Relaxed structures from a DFT study of these cases:
- an O vacancy with added NH near the interface of amorphous SiO2 on amorphous InGaZnO4 (model 2)
- an O vacancy near the interface of amorphous SiO2 on amorphous InGaZnO4 (model 2)

They can include metastable forms and reference structures, such as a clean host or a free molecule. Learned potentials proposed many of the starting structures, and made any amorphous part.

A periodic cell (Ga20HIn20NO149Si35Zn20), relaxed in r2SCAN:
246
Lattice="11 0 0 0 11 0 0 0 26.7144" pbc="T T T"
In 8.398 5.795 0.082
O 3.534 9.06 0.144
In 10.995 9.054 0.06
Zn 9.022 1.184 0.236
O 6.986 1.467 0.161
O 7.245 3.967 0.535
Zn 10.733 3.536 0.617
O 6.704 6.92 0.722
O 6.812 9.5 0.892
Zn 5.905 0.181 0.983
O 9.746 10.57 0.986
Ga 2.554 10.526 1.093
Zn 2.669 7.572 1.232
O 9.737 7.841 1.292
Zn 2.355 2.561 1.731
O 3.966 6.249 1.673
O 4.233 0.063 1.782
O 9.547 2.428 1.787
O 1.447 9.188 1.802
O 1.025 4.083 2.018
O 1.625 0.855 2.139
O 9.085 5.353 2.078
Zn 10.713 6.584 2.339
In 8.499 9.268 2.265
Zn 10.569 0.751 2.444
In 7.912 3.468 2.589
In 5.728 6.683 2.573
O 1.499 6.846 2.924
O 3.535 3.336 2.968
In 2.847 5.258 3.176
O 6.62 2.038 3.366
O 7.477 7.675 3.426
Ga 4.583 10.281 3.454
O 8.95 10.869 3.537
O 6.766 5.102 3.627
Ga 1.638 8.599 3.623
O 3.55 8.772 3.675
O 6.388 10.237 3.73
In 0.077 3.623 3.81
Ga 8.503 6.018 3.823
Zn 4.836 2.422 4.007
Zn 1.937 0.815 4.209
O 0.201 1.651 4.255
Ga 7.377 0.715 4.445
O 9.164 4.106 4.396
O 4.451 6.284 4.394
O 10.08 6.786 4.39
O 3.869 0.65 4.464
O 0.93 10.026 4.596
Zn 10.084 0.131 5.15
O 1.575 4.654 5.058
Zn 6.905 8.727 5.076
Ga 5.749 5.189 5.315
Ga 3.74 7.751 5.423
O 1.815 7.796 5.525
O 4.591 3.677 5.588
O 8.651 1.417 5.664
O 5.034 9.072 5.924
Ga 2.797 3.628 6.096
In 0.222 6.368 6.106
O 6.686 6.803 6.074
O 8.324 9.622 6.059
O 6.185 1.008 6.223
O 2.455 1.803 6.318
In 9.069 3.333 6.447
O 7.046 4.288 6.39
Ga 1.098 9.48 6.436
In 4.293 0.133 6.495
O 10.992 10.97 6.91
O 4.058 6.703 6.991
O 9.535 5.382 7.065
Zn 6.171 2.75 7.233
O 2.69 9.909 7.247
Zn 7.877 0.477 7.292
O 10.996 3.053 7.283
Ga 7.751 5.873 7.296
Ga 0.924 1.461 7.367
Zn 5.625 7.828 7.436
O 10.85 8.334 7.403
Ga 9.04 8.881 7.541
O 2.79 4.156 7.879
O 1.15 6.18 8.083
O 8.06 2.366 8.152
Ga 3.044 6.067 8.338
O 8.181 7.477 8.373
Zn 0.792 4.28 8.539
O 4.429 0.637 8.58
O 8.363 10.186 8.74
Zn 3.359 2.484 8.848
O 5.407 3.097 8.966
O 7.194 5.286 9.021
O 5.407 8.758 9.025
O 1.644 1.459 9.068
Ga 0.63 7.798 9.181
In 3.538 9.736 9.15
O 2.575 7.761 9.545
O 4.176 5.769 9.812
Ga 8.718 6.125 9.836
Ga 8.54 2.738 9.877
Ga 5.673 4.668 9.894
O 0.455 9.553 9.985
Zn 9.822 10.611 9.986
O 9.911 1.533 10.118
O 10.327 7.028 10.215
In 7.071 8.97 10.199
In 5.292 1.353 10.409
Ga 0.618 2.074 10.472
N 1.105 3.928 10.5
O 9.175 4.377 10.571
O 3.727 2.66 10.828
H 0.448 4.601 10.886
O 3.431 10.599 11.035
O 7.292 2.088 11.132
Ga 3.642 7.105 11.123
O 7.856 7.152 11.153
O 6.047 10.584 11.283
O 8.715 9.759 11.479
Ga 2.71 3.951 11.557
O 5.972 4.745 11.736
In 1.501 10.134 11.688
O 5.228 7.875 11.85
O 0.843 1.123 12.021
O 2.977 5.703 12.234
In 9.641 7.968 12.205
O 2.633 8.287 12.292
Zn 9.866 4.688 12.365
In 7.559 0.333 12.466
Zn 6.908 3.369 12.691
In 6.605 6.483 12.711
In 4.347 9.66 12.704
O 10.712 6.303 12.873
Zn 1.439 6.969 13.131
O 0.227 9.111 13.235
O 2.576 3.404 13.331
O 6.192 1.837 13.558
O 8.19 4.577 13.647
O 10.329 3.253 13.775
O 8.129 7.527 13.797
O 2.316 10.604 13.774
In 1.059 1.987 13.862
O 8.801 0.532 13.992
O 5.553 10.457 14.147
In 3.454 5.021 14.235
O 5.276 6.174 14.389
Si 1.057 9.856 14.445
Si 5.58 0.949 14.775
Si 9.192 3.871 14.774
O 0.086 0.024 15.056
O 2.156 6.439 15.059
O 4.121 1.503 15.225
Si 9.46 10.832 15.247
Si 8.144 7.974 15.355
O 9.069 9.283 15.446
O 8.245 2.882 15.615
O 4.002 8.2 15.561
O 1.658 2.491 15.71
Si 5.283 7.213 15.673
O 1.413 8.861 15.657
O 6.573 8.146 15.753
O 9.921 4.812 15.89
Si 2.497 7.728 15.998
O 6.503 1.016 16.12
Si 3.17 2.405 16.146
O 3.913 3.961 16.143
O 8.686 6.957 16.465
O 9.081 0.587 16.621
Si 7.891 1.673 16.625
O 5.097 6.214 16.937
Si 9.399 5.694 17.148
Si 4.68 4.731 17.414
O 2.518 7.526 17.589
O 3.172 1.954 17.681
O 5.956 3.89 17.847
O 7.845 2.229 18.139
O 8.358 4.86 18.051
O 10.537 6.226 18.166
O 0.745 0.799 18.407
Si 7.385 3.702 18.594
O 3.662 4.812 18.638
Si 2.017 1.783 18.794
Si 2.573 7.93 19.156
O 1.4 3.202 19.259
O 9.86 9.789 19.264
O 2.988 9.468 19.421
Si 10.854 0.063 19.562
Si 10.856 6.572 19.726
O 1.139 7.544 19.771
O 3.662 7.054 19.947
O 2.886 1.09 19.976
Si 3.809 5.466 20.124
O 7.306 3.769 20.195
O 9.937 1.155 20.357
O 0.126 5.163 20.502
O 9.699 7.449 20.464
Si 2.56 10.602 20.511
Si 9.294 9.011 20.62
O 0.963 10.504 20.617
Si 1.265 4.012 20.657
O 5.265 5.271 20.722
O 2.66 4.77 21.012
O 7.702 9.075 20.978
Si 6.459 4.441 21.399
Si 9.403 0.617 21.801
O 1.004 2.89 21.791
O 9.83 10.005 21.845
O 7.78 0.567 21.905
O 3.202 10.465 21.957
Si 7.248 10.041 22.235
O 5.789 3.272 22.278
O 7.345 5.456 22.254
O 5.658 9.905 22.329
O 10.051 1.546 22.946
Si 4.389 10.614 23.02
Si 0.477 2.289 23.189
O 4.835 1.114 23.405
O 9.631 5.008 23.399
O 8.796 7.417 23.354
Si 8.261 5.885 23.515
Si 5.263 2.641 23.645
O 7.854 9.755 23.72
O 1.394 1.237 24.034
O 3.916 3.379 24.213
O 0.487 3.505 24.235
O 0.948 6.029 24.281
Si 8.877 8.674 24.378
O 3.865 9.908 24.362
Si 10.785 4.917 24.501
O 6.432 2.831 24.764
O 3.235 7.343 24.818
O 10.32 9.168 24.827
O 7.557 5.635 24.917
Si 2.055 6.391 25.404
O 5.596 8.355 25.437
Si 4.007 8.665 25.372
Si 1.206 1.281 25.662
Si 3.449 3.542 25.749
O 8.171 8.185 25.784
O 2.732 4.974 25.948
O 10.238 4.931 26.048
O 10.786 1.851 26.192
O 2.376 2.372 26.275
O 1.535 10.818 26.257
Si 6.362 2.926 26.387
Si 6.747 8.27 26.538
O 1.3 7.176 26.596
O 4.756 3.201 26.691

A periodic cell (Ga20HIn20NO149Si35Zn20, charge +1, net moment 1 μB), relaxed in r2SCAN:
246
Lattice="11 0 0 0 11 0 0 0 26.7144" pbc="T T T"
In 10.995 9.045 0.047
In 8.41 5.802 0.082
O 3.538 9.051 0.141
Zn 9.03 1.181 0.238
O 6.999 1.47 0.165
O 7.255 3.967 0.535
Zn 10.749 3.53 0.593
O 6.712 6.917 0.726
Zn 5.895 0.175 0.938
O 6.8 9.492 0.893
O 9.744 10.561 0.99
Ga 2.558 10.511 1.082
Zn 2.672 7.558 1.216
O 9.735 7.827 1.277
Zn 2.381 2.543 1.704
O 3.965 6.237 1.669
O 4.236 0.064 1.77
O 9.577 2.434 1.814
O 1.452 9.173 1.797
O 1.05 4.074 1.992
O 1.627 0.845 2.13
O 9.093 5.346 2.086
Zn 10.716 6.582 2.329
In 8.495 9.252 2.252
Zn 10.576 0.723 2.436
In 7.909 3.465 2.58
In 5.729 6.672 2.567
O 1.495 6.829 2.938
O 3.528 3.312 2.982
In 2.842 5.236 3.154
O 6.624 2.036 3.373
O 7.475 7.671 3.431
Ga 4.586 10.281 3.436
O 6.769 5.094 3.633
Ga 1.649 8.59 3.611
O 8.95 10.836 3.551
In 0.048 3.585 3.737
O 3.559 8.768 3.675
Ga 8.502 6.014 3.82
O 6.382 10.225 3.753
Zn 4.842 2.417 4.013
Zn 1.937 0.8 4.179
O 0.208 1.637 4.268
Ga 7.38 0.705 4.432
O 9.171 4.097 4.403
O 4.457 6.268 4.387
O 10.069 6.799 4.393
O 3.861 0.644 4.457
O 0.934 10.012 4.589
Zn 10.095 0.129 5.143
O 1.553 4.616 5.051
Zn 6.911 8.722 5.081
Ga 5.747 5.181 5.321
Ga 3.749 7.735 5.41
O 1.823 7.79 5.525
O 4.584 3.665 5.609
O 8.644 1.385 5.667
O 5.028 9.052 5.947
In 0.266 6.298 6.027
Ga 2.778 3.6 6.097
O 6.718 6.798 6.084
O 8.287 9.607 6.146
O 6.169 0.993 6.225
O 2.45 1.781 6.358
In 9.074 3.291 6.437
O 7.056 4.273 6.392
Ga 1.105 9.47 6.42
In 4.279 0.12 6.479
O 10.985 10.951 6.906
O 4.098 6.653 6.967
O 9.578 5.334 7.067
Zn 6.156 2.733 7.216
Zn 7.849 0.416 7.288
Ga 7.791 5.849 7.273
O 2.682 9.903 7.26
Ga 0.903 1.445 7.383
O 10.959 3.02 7.381
Zn 5.636 7.805 7.431
O 10.873 8.362 7.468
Ga 9.047 8.864 7.604
O 2.753 4.101 7.895
O 1.226 6.18 7.974
O 8.036 2.301 8.147
Ga 3.074 5.972 8.273
O 8.279 7.4 8.414
O 4.428 0.632 8.577
Zn 0.618 4.386 8.595
Zn 3.299 2.437 8.832
O 8.317 10.121 8.826
O 5.387 3.087 8.956
O 7.148 5.285 9.001
O 5.41 8.704 9.04
O 1.621 1.32 9.095
Ga 0.69 7.763 9.109
In 3.576 9.733 9.138
O 2.558 7.809 9.559
O 4.155 5.777 9.793
Ga 8.666 6.04 9.823
Ga 8.52 2.645 9.864
Ga 5.638 4.656 9.875
O 10.526 6.528 9.929
Zn 9.716 10.544 10.119
O 9.882 1.444 10.159
In 7.005 8.941 10.292
O 0.153 9.215 10.334
In 5.271 1.389 10.384
Ga 0.6 1.964 10.482
N 1.071 3.817 10.464
O 9.142 4.291 10.543
O 3.679 2.696 10.809
H 10.797 6.413 10.899
O 3.374 10.592 11.02
O 7.254 2.071 11.138
Ga 3.683 7.109 11.105
O 8.028 7.141 11.195
O 5.969 10.613 11.293
Ga 2.649 3.969 11.568
O 8.571 9.779 11.634
O 5.971 4.772 11.704
In 1.5 10.059 11.716
O 5.326 7.879 11.818
O 0.809 1.044 12.061
Zn 9.986 4.611 12.247
O 2.972 5.716 12.221
O 2.725 8.288 12.301
O 10.795 6.381 12.433
In 9.586 8.123 12.411
In 7.427 0.366 12.566
Zn 6.932 3.399 12.637
In 6.677 6.446 12.723
In 4.369 9.694 12.691
Zn 1.462 7.027 13.144
O 2.534 3.434 13.34
O 0.308 8.989 13.376
O 8.21 4.648 13.544
O 6.142 1.952 13.586
O 10.377 3.387 13.77
O 2.364 10.558 13.786
O 8.872 0.691 13.908
In 1.031 2.004 13.858
O 8.179 7.468 13.894
O 5.626 10.546 14.109
In 3.442 5.05 14.235
O 5.279 6.197 14.367
Si 1.115 9.866 14.521
Si 9.183 3.994 14.724
Si 5.572 1.03 14.795
O 0.105 0.057 15.008
O 2.123 6.503 15.036
Si 9.466 10.951 15.177
O 4.093 1.498 15.251
O 8.982 9.421 15.316
Si 8.141 8.058 15.411
O 8.257 2.983 15.559
O 4.006 8.203 15.569
O 1.629 2.496 15.706
Si 5.283 7.212 15.672
O 9.842 5.001 15.82
O 6.562 8.163 15.761
O 1.454 8.939 15.786
Si 2.505 7.749 16.04
O 6.528 1.111 16.111
O 3.881 3.979 16.136
Si 3.138 2.421 16.157
O 9.112 0.694 16.558
Si 7.923 1.781 16.591
O 8.778 7.186 16.585
O 5.109 6.201 16.921
Si 9.376 5.805 17.16
Si 4.658 4.733 17.422
O 2.552 7.482 17.614
O 3.145 1.98 17.689
O 5.92 3.871 17.858
O 8.256 4.985 17.974
O 7.915 2.336 18.099
O 10.548 6.179 18.198
O 0.732 0.8 18.408
Si 7.376 3.776 18.576
O 3.639 4.837 18.639
Si 1.998 1.786 18.809
Si 2.579 7.92 19.182
O 1.381 3.204 19.273
O 9.852 9.786 19.261
O 2.99 9.462 19.423
Si 10.847 0.057 19.567
Si 10.859 6.563 19.754
O 1.136 7.544 19.774
O 2.879 1.086 19.974
O 3.657 7.05 19.991
Si 3.802 5.459 20.141
O 7.342 3.829 20.176
O 9.932 1.15 20.361
O 0.13 5.165 20.542
O 9.694 7.444 20.465
Si 2.557 10.598 20.514
Si 9.286 9.007 20.619
O 0.96 10.493 20.612
Si 1.261 4.005 20.678
O 5.265 5.251 20.713
O 2.663 4.749 21.027
O 7.695 9.068 20.972
Si 6.473 4.45 21.398
Si 9.393 0.61 21.804
O 0.999 2.874 21.8
O 9.824 9.999 21.843
O 7.77 0.56 21.898
O 3.195 10.469 21.961
Si 7.238 10.034 22.228
O 5.826 3.259 22.266
O 7.334 5.476 22.261
O 5.649 9.893 22.32
O 10.039 1.536 22.953
Si 4.39 10.613 23.017
Si 0.465 2.276 23.195
O 4.85 1.109 23.398
O 9.622 5.002 23.399
O 8.807 7.418 23.36
Si 8.259 5.891 23.52
Si 5.285 2.636 23.632
O 7.843 9.752 23.714
O 1.388 1.225 24.034
O 3.937 3.376 24.199
O 0.475 3.492 24.242
O 0.945 6.019 24.272
Si 8.873 8.68 24.375
O 3.87 9.911 24.365
Si 10.78 4.911 24.495
O 6.448 2.828 24.759
O 3.229 7.341 24.809
O 10.314 9.185 24.824
O 7.558 5.643 24.924
Si 2.055 6.382 25.392
O 5.593 8.341 25.434
Si 4.007 8.659 25.363
Si 1.211 1.27 25.659
Si 3.46 3.536 25.732
O 8.171 8.194 25.785
O 2.737 4.965 25.932
O 10.24 4.93 26.047
O 10.794 1.839 26.203
O 2.389 2.36 26.265
O 1.534 10.805 26.255
Si 6.373 2.928 26.38
Si 6.744 8.263 26.533
O 1.299 7.163 26.59
O 4.765 3.198 26.683

A periodic cell (Ga20HIn20NO149Si35Zn20, charge +1, net moment 1 μB), relaxed in r2SCAN:
246
Lattice="11 0 0 0 11 0 0 0 26.7144" pbc="T T T"
In -0.001 9.027 0.047
In 8.419 5.797 0.089
O 3.533 9.041 0.148
Zn 9.037 1.158 0.234
O 7.006 1.457 0.158
O 7.259 3.956 0.532
Zn 10.748 3.511 0.588
O 6.719 6.909 0.739
Zn 5.902 0.172 0.949
O 6.797 9.482 0.9
O 9.749 10.538 0.991
Ga 2.554 10.504 1.093
Zn 2.672 7.55 1.223
O 9.733 7.795 1.27
Zn 2.379 2.527 1.7
O 3.964 6.228 1.676
O 4.239 0.051 1.774
O 9.575 2.417 1.81
O 1.449 9.16 1.805
O 1.049 4.066 1.986
O 1.632 0.833 2.15
O 9.097 5.322 2.095
In 8.493 9.218 2.248
Zn 10.72 6.561 2.33
Zn 10.579 0.7 2.436
In 7.9 3.438 2.567
In 5.727 6.654 2.577
O 3.532 3.298 2.969
O 1.491 6.819 2.953
In 2.84 5.219 3.152
O 6.62 1.993 3.344
O 7.477 7.638 3.448
Ga 4.575 10.259 3.437
O 8.945 10.79 3.545
O 6.763 5.063 3.634
Ga 1.649 8.585 3.621
In 0.037 3.573 3.72
O 3.556 8.745 3.688
Ga 8.5 5.984 3.824
O 6.369 10.177 3.759
Zn 4.837 2.38 3.995
Zn 1.925 0.822 4.236
O 0.169 1.625 4.249
Ga 7.371 0.658 4.407
O 9.159 4.072 4.405
O 4.449 6.24 4.4
O 10.067 6.76 4.411
O 3.861 0.618 4.468
O 0.928 10.007 4.602
O 1.548 4.599 5.046
Zn 10.096 0.1 5.139
Zn 6.897 8.682 5.104
Ga 5.742 5.141 5.316
Ga 3.741 7.702 5.43
O 1.82 7.785 5.533
O 8.627 1.33 5.638
O 4.593 3.621 5.591
In 0.314 6.287 6.007
O 5.027 9.005 5.971
Ga 2.779 3.576 6.095
O 6.684 6.751 6.109
O 6.163 0.955 6.206
O 8.281 9.569 6.158
O 2.357 1.77 6.283
In 9.03 3.223 6.397
O 7.059 4.237 6.402
Ga 1.099 9.487 6.437
In 4.29 0.069 6.481
O 10.979 10.965 6.921
O 4.029 6.631 7.002
O 9.568 5.3 7.093
Zn 6.124 2.69 7.197
Zn 7.83 0.359 7.273
Ga 7.755 5.81 7.3
O 2.684 9.889 7.269
Ga 0.876 1.48 7.414
O 10.858 3.008 7.476
Zn 5.586 7.742 7.472
O 10.887 8.349 7.463
Ga 9.057 8.839 7.614
O 2.835 4.042 7.871
O 1.15 6.088 8.021
O 8.009 2.227 8.115
Ga 3.006 5.869 8.284
O 8.29 7.364 8.399
O 4.441 0.611 8.569
Zn 10.861 4.633 8.566
O 8.324 10.084 8.843
Zn 3.317 2.439 8.863
O 5.416 3.063 8.951
O 7.085 5.322 9.033
O 1.652 1.345 9.094
Ga 0.719 7.793 9.113
O 5.416 8.68 9.066
In 3.58 9.717 9.152
O 2.566 7.789 9.546
Ga 8.568 2.613 9.799
O 4.09 5.716 9.819
Ga 8.616 6.088 9.842
Ga 5.599 4.627 9.888
O 10.512 6.607 9.946
O 9.933 1.433 10.146
Zn 9.744 10.534 10.109
O 9.358 4.309 10.183
In 7.003 8.939 10.331
O 0.233 9.282 10.28
In 5.332 1.372 10.36
Ga 0.655 1.954 10.494
O 3.759 2.672 10.828
H 10.771 6.533 10.936
O 3.414 10.583 11.03
O 7.324 2.108 11.117
N 0.988 3.739 11.053
Ga 3.705 7.091 11.113
O 8.029 7.147 11.236
O 6.017 10.627 11.305
O 8.61 9.777 11.645
Ga 2.794 3.937 11.654
O 5.948 4.768 11.706
In 1.534 10.058 11.731
O 5.349 7.869 11.834
Zn 10.467 4.532 12.014
O 0.85 1.04 12.093
O 3.03 5.709 12.275
O 2.743 8.276 12.285
O 10.812 6.437 12.419
In 9.571 8.132 12.498
In 7.487 0.394 12.556
Zn 6.934 3.402 12.633
In 4.392 9.686 12.714
In 6.7 6.411 12.769
Zn 1.484 7.044 13.152
O 2.655 3.403 13.428
O 0.332 9.005 13.391
O 6.156 1.928 13.547
O 8.122 4.719 13.505
O 10.368 3.485 13.715
O 2.429 10.509 13.796
O 8.954 0.754 13.866
In 1.004 2.08 13.858
O 8.159 7.509 13.952
O 5.654 10.536 14.131
In 3.474 5.087 14.292
O 5.303 6.233 14.417
Si 1.153 9.878 14.533
Si 9.153 4.104 14.633
Si 5.599 1.032 14.787
O 0.152 0.083 14.997
O 2.128 6.531 15.053
Si 9.51 0.014 15.154
O 4.128 1.506 15.264
O 8.957 9.506 15.296
O 8.281 3.051 15.491
Si 8.142 8.13 15.456
O 4.013 8.224 15.613
O 1.63 2.488 15.716
Si 5.295 7.24 15.726
O 9.793 5.109 15.752
O 1.459 8.962 15.816
O 6.572 8.191 15.85
O 6.584 1.156 16.08
Si 2.509 7.769 16.067
Si 3.147 2.419 16.153
O 3.879 3.986 16.163
O 9.171 0.785 16.52
Si 7.97 1.861 16.54
O 8.846 7.306 16.628
O 5.096 6.212 16.96
Si 9.371 5.867 17.134
Si 4.648 4.739 17.449
O 2.547 7.478 17.638
O 3.146 1.968 17.685
O 5.91 3.877 17.88
O 8.21 5.071 17.92
O 7.968 2.42 18.049
O 10.554 6.148 18.192
O 0.736 0.787 18.413
Si 7.388 3.833 18.552
O 3.624 4.834 18.662
Si 2.002 1.776 18.806
Si 2.571 7.911 19.206
O 1.385 3.192 19.275
O 9.857 9.774 19.26
O 2.985 9.451 19.446
Si 10.847 0.049 19.571
Si 10.852 6.544 19.748
O 1.123 7.532 19.786
O 2.884 1.078 19.974
O 3.643 7.041 20.023
O 7.372 3.876 20.155
Si 3.791 5.449 20.166
O 9.924 1.137 20.362
O 0.124 5.149 20.542
O 9.679 7.426 20.451
Si 2.555 10.597 20.526
Si 9.282 8.991 20.612
O 0.958 10.496 20.627
Si 1.255 3.989 20.681
O 5.257 5.237 20.728
O 2.654 4.733 21.049
O 7.69 9.053 20.967
Si 6.486 4.45 21.391
Si 9.388 0.592 21.803
O 0.987 2.854 21.798
O 9.818 9.98 21.841
O 7.765 0.544 21.896
O 3.191 10.474 21.976
Si 7.234 10.018 22.224
O 5.86 3.24 22.251
O 7.33 5.478 22.271
O 5.644 9.875 22.319
O 10.034 1.513 22.957
Si 4.395 10.606 23.022
Si 0.459 2.257 23.194
O 4.869 1.1 23.397
O 9.618 4.989 23.402
O 8.815 7.408 23.366
Si 8.26 5.884 23.527
Si 5.306 2.628 23.62
O 7.839 9.738 23.712
O 1.387 1.209 24.032
O 3.955 3.368 24.188
O 0.471 3.475 24.24
O 0.945 6.004 24.276
Si 8.872 8.674 24.378
O 3.879 9.909 24.375
Si 10.779 4.896 24.496
O 6.466 2.822 24.751
O 3.221 7.34 24.809
O 10.312 9.18 24.829
O 7.561 5.64 24.934
Si 2.057 6.369 25.393
O 5.587 8.321 25.444
Si 4.003 8.653 25.37
Si 1.217 1.256 25.657
Si 3.471 3.523 25.72
O 8.167 8.191 25.789
O 2.749 4.953 25.924
O 10.241 4.915 26.049
O 10.799 1.823 26.204
O 2.396 2.35 26.256
O 1.539 10.795 26.261
Si 6.383 2.916 26.371
Si 6.742 8.252 26.539
O 1.302 7.144 26.596
O 4.774 3.182 26.673

A periodic cell (Ga20HIn20NO149Si35Zn20, charge +2), relaxed in r2SCAN:
246
Lattice="11 0 0 0 11 0 0 0 26.7144" pbc="T T T"
In 8.364 5.734 0.034
In 0.012 9.06 0.081
Zn 9.027 1.196 0.237
O 6.998 1.445 0.177
O 3.544 9.05 0.172
O 7.246 3.932 0.538
Zn 10.749 3.541 0.596
O 6.711 6.886 0.737
Zn 5.891 0.134 0.911
O 6.822 9.468 0.909
Ga 2.576 10.526 1.114
O 9.75 10.598 1.064
Zn 2.667 7.578 1.242
O 9.77 7.907 1.363
Zn 2.377 2.549 1.692
O 3.954 6.244 1.671
O 4.255 0.067 1.793
O 9.573 2.442 1.816
O 1.464 9.196 1.828
O 1.05 4.076 2.003
O 9.09 5.363 2.06
O 1.651 0.853 2.204
Zn 10.716 6.58 2.328
In 8.47 9.257 2.31
Zn 10.577 0.756 2.474
In 7.9 3.457 2.584
In 5.728 6.656 2.572
O 1.509 6.854 2.911
O 3.531 3.309 2.97
In 2.835 5.235 3.159
O 6.628 2.043 3.424
O 7.475 7.657 3.45
Ga 4.608 10.274 3.454
O 6.767 5.085 3.63
Ga 1.642 8.605 3.644
O 8.98 10.878 3.576
O 3.557 8.778 3.694
In 0.048 3.607 3.754
Ga 8.507 6.002 3.815
O 6.416 10.214 3.761
Zn 4.827 2.412 4.019
O 0.162 1.631 4.246
Zn 1.945 0.861 4.3
O 9.154 4.076 4.392
O 4.451 6.257 4.381
O 10.097 6.758 4.372
O 3.893 0.627 4.498
Ga 7.353 0.713 4.492
O 0.902 10.031 4.623
O 1.551 4.638 5.035
Zn 6.923 8.687 5.115
Zn 10.083 0.057 5.184
Ga 5.74 5.168 5.323
Ga 3.749 7.723 5.415
O 1.82 7.796 5.515
O 4.57 3.653 5.615
O 8.685 1.35 5.716
O 5.052 9.03 5.95
Ga 2.758 3.624 6.105
In 0.243 6.308 6.07
O 6.687 6.78 6.088
O 8.363 9.579 6.097
O 6.224 0.969 6.229
O 2.344 1.805 6.237
In 9.078 3.319 6.449
O 7.045 4.253 6.387
In 4.342 0.054 6.505
Ga 1.112 9.47 6.45
O 10.99 10.974 6.918
O 9.529 5.363 7.015
O 4.073 6.64 6.961
Zn 6.151 2.725 7.223
Ga 7.757 5.848 7.293
O 2.7 9.898 7.258
Zn 7.89 0.415 7.354
Ga 0.883 1.492 7.397
O 10.943 3.068 7.42
O 10.875 8.343 7.436
Zn 5.612 7.766 7.47
Ga 9.044 8.839 7.609
O 2.754 4.091 7.902
O 1.19 6.14 8.002
O 7.995 2.313 8.141
Ga 3.048 6.005 8.3
O 8.237 7.401 8.418
O 4.436 0.628 8.569
Zn 0.667 4.35 8.745
Zn 3.343 2.452 8.845
O 8.337 10.117 8.806
O 5.383 3.057 8.955
O 7.102 5.295 9
O 5.422 8.736 9.035
O 1.663 1.38 9.07
Ga 0.7 7.784 9.112
In 3.562 9.719 9.166
O 2.584 7.767 9.5
O 4.157 5.762 9.784
Ga 8.526 2.635 9.877
Ga 5.621 4.63 9.905
Ga 8.633 6.031 9.86
O 10.467 6.648 9.949
O 9.915 1.445 10.08
Zn 9.751 10.534 10.113
O 0.309 9.35 10.18
In 7.004 8.884 10.337
In 5.233 1.302 10.464
Ga 0.623 1.993 10.485
O 9.093 4.296 10.515
N 0.941 3.852 10.659
O 3.744 2.758 10.779
H 10.757 6.532 10.925
O 3.44 10.636 11.03
O 7.249 2.023 11.107
Ga 3.726 7.07 11.122
O 8.005 7.124 11.229
O 6.01 10.55 11.328
Ga 2.605 3.962 11.566
O 8.634 9.746 11.611
O 5.941 4.731 11.709
In 1.535 10.085 11.718
O 5.351 7.836 11.835
Zn 10.494 4.487 11.927
O 0.826 1.05 12.057
O 2.98 5.703 12.226
O 2.742 8.289 12.23
O 10.825 6.402 12.405
In 9.561 8.081 12.499
In 7.469 0.335 12.571
Zn 6.954 3.365 12.623
In 4.388 9.647 12.736
In 6.709 6.359 12.778
Zn 1.488 7.035 13.126
O 2.573 3.393 13.332
O 0.327 9 13.339
O 6.125 1.897 13.522
O 8.061 4.689 13.563
O 10.36 3.494 13.665
In 0.959 2.067 13.845
O 2.418 10.492 13.772
O 8.948 0.719 13.855
O 8.162 7.462 13.944
O 5.652 10.512 14.137
In 3.453 5.029 14.237
O 5.266 6.2 14.383
Si 1.14 9.855 14.505
Si 9.158 4.089 14.626
Si 5.586 1.017 14.782
O 0.143 0.06 14.979
O 2.131 6.498 15.013
Si 9.5 10.972 15.146
O 4.108 1.482 15.248
O 8.961 9.458 15.261
Si 8.131 8.091 15.446
O 8.349 2.994 15.491
O 3.998 8.203 15.577
O 1.624 2.494 15.682
O 9.8 5.097 15.742
Si 5.273 7.208 15.693
O 6.554 8.157 15.806
O 1.438 8.92 15.772
Si 2.497 7.736 16.035
O 6.575 1.157 16.064
Si 3.132 2.398 16.142
O 3.869 3.959 16.135
O 9.147 0.713 16.522
Si 7.977 1.824 16.537
O 8.818 7.276 16.632
O 5.081 6.189 16.933
Si 9.366 5.842 17.129
Si 4.645 4.713 17.42
O 2.53 7.462 17.608
O 3.116 1.942 17.67
O 5.911 3.851 17.843
O 8.214 5.029 17.91
O 7.964 2.38 18.045
O 10.539 6.137 18.194
O 0.715 0.772 18.423
Si 7.381 3.798 18.534
O 3.63 4.801 18.643
Si 1.987 1.755 18.808
Si 2.562 7.895 19.177
O 1.377 3.173 19.279
O 9.838 9.764 19.288
O 2.974 9.435 19.428
Si 10.836 0.034 19.587
Si 10.846 6.533 19.747
O 1.118 7.521 19.77
O 2.875 1.056 19.972
O 3.639 7.024 19.984
O 7.35 3.842 20.138
Si 3.793 5.435 20.139
O 9.922 1.122 20.392
O 0.125 5.14 20.545
O 9.682 7.412 20.472
Si 2.549 10.572 20.518
Si 9.28 8.975 20.64
O 0.952 10.475 20.634
Si 1.258 3.982 20.677
O 5.258 5.24 20.715
O 2.66 4.723 21.033
O 7.691 9.034 21.011
Si 6.489 4.454 21.369
Si 9.395 0.577 21.833
O 0.996 2.857 21.811
O 7.773 0.529 21.95
O 9.819 9.963 21.876
O 3.188 10.44 21.971
O 7.363 5.491 22.216
O 5.866 3.27 22.272
Si 7.235 10.004 22.26
O 5.646 9.873 22.359
O 10.047 1.504 22.983
Si 4.38 10.608 23.022
Si 0.468 2.258 23.202
O 4.828 1.117 23.374
O 9.624 4.967 23.399
O 8.861 7.391 23.394
Si 8.27 5.871 23.492
Si 5.289 2.634 23.615
O 7.826 9.704 23.755
O 1.395 1.213 24.055
O 3.947 3.382 24.203
O 0.486 3.476 24.259
O 0.94 6.017 24.295
Si 8.88 8.657 24.401
O 3.876 9.929 24.398
Si 10.784 4.894 24.493
O 6.443 2.79 24.764
O 3.224 7.351 24.839
O 7.526 5.61 24.879
O 10.298 9.216 24.88
Si 2.051 6.383 25.411
Si 4.011 8.666 25.381
O 5.598 8.342 25.464
Si 1.212 1.273 25.672
Si 3.464 3.539 25.73
O 8.191 8.13 25.814
O 2.738 4.965 25.948
O 10.228 4.921 26.046
O 10.794 1.835 26.228
O 2.386 2.366 26.283
O 1.533 10.818 26.305
Si 6.36 2.894 26.377
Si 6.758 8.235 26.548
O 1.296 7.168 26.615
O 4.759 3.183 26.692
